Relaxed crystal structures

TlUOBr4 (C2/m), relaxed in r2SCAN+rVV10:
{"group": "C2/m", "cell": {"a": 13.406, "b": 4.106, "c": 7.941, "beta": 107.49}, "sites": [["Tl", "2a", 0, 0, 0], ["U", "2d", 0, 0.5, 0.5], ["O", "2c", 0, 0, 0.5], ["Br", "4i", 0.3514, 0, 0.1764], ["Br", "4i", 0.3539, 0, 0.6767]]}

UCuPO (P4/nmm), relaxed in r2SCAN+rVV10:
{"group": "P4/nmm", "origin": 2, "cell": {"a": 3.774, "c": 8.238}, "sites": [["U", "2c", 0.25, 0.25, 0.1653], ["O", "2a", 0.75, 0.25, 0], ["Cu", "2b", 0.75, 0.25, 0.5], ["P", "2c", 0.25, 0.25, 0.6723]]}

UMnSiO (P4/nmm), relaxed in r2SCAN+rVV10:
{"group": "P4/nmm", "origin": 2, "cell": {"a": 3.872, "c": 8.444}, "sites": [["U", "2c", 0.25, 0.25, 0.1531], ["O", "2a", 0.75, 0.25, 0], ["Mn", "2b", 0.75, 0.25, 0.5], ["Si", "2c", 0.25, 0.25, 0.6775]]}

UTi2O6 (C2/m), relaxed in r2SCAN+rVV10:
{"group": "C2/m", "cell": {"a": 9.828, "b": 3.773, "c": 6.876, "beta": 118.95}, "sites": [["U", "2a", 0, 0, 0], ["Ti", "4i", 0.822, 0, 0.3885], ["O", "4i", 0.9766, 0, 0.3065], ["O", "4i", 0.6519, 0, 0.1027], ["O", "4i", 0.2794, 0, 0.4039]]}

U2ONS2 (P-4m2), relaxed in r2SCAN+rVV10:
{"group": "P-4m2", "cell": {"a": 3.805, "c": 6.633}, "sites": [["U", "2g", 0, 0.5, 0.1913], ["O", "1a", 0, 0, 0], ["N", "1b", 0.5, 0.5, 0], ["S", "2g", 0, 0.5, 0.6333]]}

U3ON2S3 (Pmmn), relaxed in r2SCAN+rVV10:
{"group": "Pmmn", "origin": 2, "cell": {"a": 11.426, "b": 3.777, "c": 6.647}, "sites": [["U", "2a", 0.25, 0.25, 0.1975], ["U", "4f", 0.5819, 0.25, 0.1857], ["O", "2b", 0.25, 0.75, 0.0013], ["N", "4f", 0.4158, 0.25, -0.0065], ["S", "2a", 0.25, 0.25, 0.6353], ["S", "4f", 0.5843, 0.25, 0.633]]}
